Relaxed crystal structures

XeF4 (P21/c), relaxed in r2SCAN+D4:
{"group": "P2_1/c", "cell": {"a": 4.816, "b": 5.771, "c": 6.878, "beta": 121.71}, "sites": [["Xe", "2a", 0, 0, 0], ["F", "4e", 0.056, 0.0226, 0.3036], ["F", "4e", 0.4199, 0.6618, 0.6363]]}

SbXeF7 (P21/m), relaxed in r2SCAN+D4:
{"group": "P2_1/m", "cell": {"a": 6.417, "b": 8.531, "c": 6.566, "beta": 99.34}, "sites": [["Sb", "2e", 0.1682, 0.25, 0.2304], ["Xe", "2e", 0.7929, 0.25, 0.6225], ["F", "2e", 0.1095, 0.25, 0.5226], ["F", "2e", 0.2128, 0.25, 0.9564], ["F", "2e", 0.5276, 0.25, 0.7187], ["F", "4f", 0.0425, 0.5943, 0.8144], ["F", "4f", 0.3731, 0.0956, 0.3159]]}

PtXeF6 (P-1), relaxed in r2SCAN+D4:
{"group": "P-1", "cell": {"a": 4.841, "b": 7.719, "c": 8.44, "alpha": 75.47, "beta": 61.36, "gamma": 83.38}, "sites": [["Pt", "2i", -0.1769, 0.8248, 0.1384], ["Xe", "2i", 0.6006, 0.7052, 0.6329], ["F", "2i", 0.2666, -0.076, -0.0268], ["F", "2i", 0.3971, 0.7496, 0.2907], ["F", "2i", 0.9233, 0.5941, 0.2422], ["F", "2i", 0.4233, 0.5602, 0.8786], ["F", "2i", 0.7865, 0.8989, 0.3584], ["F", "2i", 0.8654, 0.7641, 0.9235]]}

Pt2Xe3F14 (P-1), relaxed in r2SCAN+D4:
{"group": "P-1", "cell": {"a": 5.11, "b": 7.643, "c": 9.736, "alpha": 81.44, "beta": 85.57, "gamma": 79.09}, "sites": [["Xe", "1a", 0, 0, 0], ["Pt", "2i", 0.1093, 0.2742, 0.3183], ["Xe", "2i", 0.4045, 0.2359, 0.6669], ["F", "2i", 1.0078, 0.0459, 0.3515], ["F", "2i", 0.2074, 0.5027, 0.2864], ["F", "2i", -0.1737, 0.3577, 0.1985], ["F", "2i", 0.3354, 0.1998, 0.1687], ["F", "2i", 0.8874, 0.3467, 0.4717], ["F", "2i", 0.4096, 0.1849, 0.4469], ["F", "2i", 0.427, 0.2688, 0.8571]]}

Ti2Xe3F14 (P-1), relaxed in r2SCAN+D4:
{"group": "P-1", "cell": {"a": 5.414, "b": 6.518, "c": 10.787, "alpha": 82.42, "beta": 81.47, "gamma": 85.25}, "sites": [["Xe", "1a", 0, 0, 0], ["Ti", "2i", 0.2368, 0.3013, 0.245], ["Xe", "2i", 0.2589, 0.2406, 0.603], ["F", "2i", 1.0987, 0.0134, 0.1726], ["F", "2i", 0.3183, 0.5248, 0.3038], ["F", "2i", 0.1702, 0.4162, 0.0954], ["F", "2i", 0.5215, 0.1542, 0.1974], ["F", "2i", 0.9391, 0.2603, 0.3397], ["F", "2i", 0.345, 0.139, 0.4256], ["F", "2i", 0.1848, 0.3328, 0.7711]]}

Pt2Xe3F14 (P1), relaxed in r2SCAN+D4:
{"group": "P1", "cell": {"a": 8.957, "b": 7.576, "c": 5.661, "alpha": 66.05, "beta": 93.24, "gamma": 94.72}, "sites": [["Pt", "1a", 0.787, 0, 0.871], ["Pt", "1a", 0.1826, 0.1182, -0.2493], ["Xe", "1a", 0.4126, 0.8898, 0.3381], ["Xe", "1a", 0.6496, 0.4021, 1.3148], ["Xe", "1a", 0.0578, 0.5005, 0.9321], ["F", "1a", 0.007, 0.0049, 0.9812], ["F", "1a", 0.5801, 0.9935, 0.7838], ["F", "1a", 0.5024, 0.6681, 0.5986], ["F", "1a", 0.7551, 0.8292, 0.2206], ["F", "1a", 0.7635, 0.2273, -0.061], ["F", "1a", 0.8096, 0.7764, 0.7967], ["F", "1a", 0.8143, 0.1874, 0.4997], ["F", "1a", 0.0782, 1.0937, 0.4646], ["F", "1a", 0.2547, 0.8689, 0.8474], ["F", "1a", 0.3481, 0.2357, 0.5341], ["F", "1a", 0.3006, 0.1438, 1.049], ["F", "1a", 0.5011, 0.589, 0.1367], ["F", "1a", 1.0223, 0.6082, 1.1771], ["F", "1a", 0.1061, 0.3802, 0.6498]]}

PtXeF6 (P-1), relaxed in r2SCAN+D4:
{"group": "P-1", "cell": {"a": 5.535, "b": 6.711, "c": 8.94, "alpha": 58.1, "beta": 89.35, "gamma": 103.89}, "sites": [["Pt", "2i", 1.0198, 0.0442, 0.1544], ["Xe", "2i", 0.3293, 0.4169, 0.3094], ["F", "2i", 0.2265, 0.9845, -0.0018], ["F", "2i", 0.8116, 0.1004, 0.2887], ["F", "2i", 0.2694, 0.0798, 0.2962], ["F", "2i", 0.1677, 0.3897, -0.0159], ["F", "2i", 0.8853, 0.6935, 0.3233], ["F", "2i", 0.3938, 0.6926, 0.3339]]}

BiXeF7 (P21/m), relaxed in r2SCAN+D4:
{"group": "P2_1/m", "cell": {"a": 6.422, "b": 8.485, "c": 6.824, "beta": 99.49}, "sites": [["Bi", "2e", 0.1564, 0.25, 0.1974], ["Xe", "2e", 0.7811, 0.25, 0.5877], ["F", "2e", 0.0939, 0.25, 0.4993], ["F", "2e", 0.1978, 0.25, 0.9171], ["F", "2e", 0.5115, 0.25, 0.6741], ["F", "4f", 0.0671, 0.5853, 0.8362], ["F", "4f", 0.3733, 0.0868, 0.288]]}

BiXeF7 (P21/m), relaxed in r2SCAN:
{"group": "P2_1/m", "cell": {"a": 6.52, "b": 8.698, "c": 6.878, "beta": 99.7}, "sites": [["Bi", "2e", 0.1616, 0.25, 0.2154], ["Xe", "2e", 0.7878, 0.25, 0.6025], ["F", "2e", 0.0953, 0.25, 0.5134], ["F", "2e", 0.2035, 0.25, 0.9375], ["F", "2e", 0.523, 0.25, 0.6895], ["F", "4f", 0.0573, 0.5883, 0.8233], ["F", "4f", 0.3744, 0.0905, 0.3076]]}

PtXeF8 (P-1), relaxed in r2SCAN+D4:
{"group": "P-1", "cell": {"a": 4.801, "b": 9.166, "c": 8.295, "alpha": 63.47, "beta": 69.14, "gamma": 77.92}, "sites": [["Pt", "2i", 0.0661, 0.84, 0.163], ["Xe", "2i", 0.7753, 0.7009, 0.6618], ["F", "2i", 0.1976, 0.0707, 0.0086], ["F", "2i", 0.3215, 0.7724, 0.3158], ["F", "2i", 0.9293, 0.6254, 0.3054], ["F", "2i", 0.3486, 0.791, 0.9633], ["F", "2i", 0.7646, 0.8889, 0.3746], ["F", "2i", 0.7942, 0.5611, 0.9067], ["F", "2i", 0.0496, 0.8283, 0.6637], ["F", "2i", 0.4923, 0.5585, 0.6995]]}

PtXeF8 (P-1), relaxed in r2SCAN:
{"group": "P-1", "cell": {"a": 4.885, "b": 9.277, "c": 8.358, "alpha": 63.21, "beta": 68.8, "gamma": 78.12}, "sites": [["Pt", "2i", 0.0676, 0.8398, 0.1598], ["Xe", "2i", 0.7817, 0.7016, 0.6602], ["F", "2i", 0.1936, 0.07, 0.009], ["F", "2i", 0.319, 0.7716, 0.3108], ["F", "2i", 0.9347, 0.6261, 0.2991], ["F", "2i", 0.3468, 0.7955, 0.9583], ["F", "2i", 0.7702, 0.8842, 0.3733], ["F", "2i", 0.7929, 0.5645, 0.906], ["F", "2i", 0.0556, 0.8274, 0.6591], ["F", "2i", 0.4991, 0.562, 0.699]]}
